Relaxed point defects in PtTa4Zn2 (I4/mmm)

Each is one defect in a periodic cell, named by the atoms that it adds and removes. Nearby atoms may have rearranged, and its site needn't be the most stable one. Unless it was free, the lattice is the bulk crystal's, which may come from another functional.

One Zn vacancy (Pt9Ta36Zn17), relaxed in r2SCAN:
62
Lattice="10.3133 0 0 -5.1567 -5.1567 9.7744 0 -20.6266 19.5488" pbc="T T T"
Ta 3.419 -3.419 5.625
Ta 6.894 -3.419 5.625
Ta 0 -3.431 5.668
Zn 5.157 -5.157 6.925
Zn -1.723 -5.157 6.995
Zn 1.723 -5.157 6.995
Ta 0 -6.871 8.44
Ta 3.454 -6.859 8.407
Ta 6.859 -6.859 8.407
Pt 5.157 -5.157 9.671
Pt 5.157 -8.589 9.778
Pt -1.785 -8.528 9.801
Pt 1.785 -8.528 9.801
Ta 0 -10.313 11.107
Ta 3.434 -10.313 11.116
Ta 6.879 -10.313 11.116
Ta 0 -6.879 11.116
Ta -3.513 -6.801 11.126
Ta 3.513 -6.801 11.126
Zn 1.759 -12.073 12.533
Zn 5.157 -12.06 12.539
Zn 8.554 -12.073 12.533
Zn -1.759 -8.554 12.533
Zn 1.759 -8.554 12.533
Zn 5.157 -8.567 12.539
Ta 0 -10.313 13.846
Ta 0 -13.767 13.881
Ta 3.503 -13.816 13.905
Ta 6.811 -13.816 13.905
Ta -3.454 -10.313 13.881
Ta 3.454 -10.313 13.881
Ta 1.725 -15.47 15.442
Ta 8.588 -15.47 15.442
Ta -1.738 -12.051 15.4
Ta 1.738 -12.051 15.4
Ta 5.157 -12.039 15.442
Ta 5.157 -15.47 15.532
Zn 0 -17.193 16.77
Zn 3.427 -17.199 16.823
Zn 6.886 -17.199 16.823
Zn -3.427 -13.741 16.823
Zn 0 -13.747 16.77
Zn 3.427 -13.741 16.823
Ta 1.703 -18.924 18.181
Ta 5.157 -18.912 18.214
Ta 8.611 -18.924 18.181
Ta -1.715 -15.47 18.214
Ta 1.715 -15.47 18.214
Ta 5.157 -15.47 18.271
Pt 3.433 -20.627 19.552
Pt 6.88 -20.627 19.552
Pt -3.372 -17.255 19.575
Pt 3.372 -17.255 19.575
Pt 0 -17.194 19.552
Ta -1.644 -18.983 20.901
Ta 1.644 -18.983 20.901
Ta 5.157 -18.904 20.89
Zn 3.41 -20.627 22.313
Zn 6.903 -20.627 22.313
Ta -1.654 -22.281 23.68
Ta 1.654 -22.281 23.68
Ta 5.157 -22.329 23.655
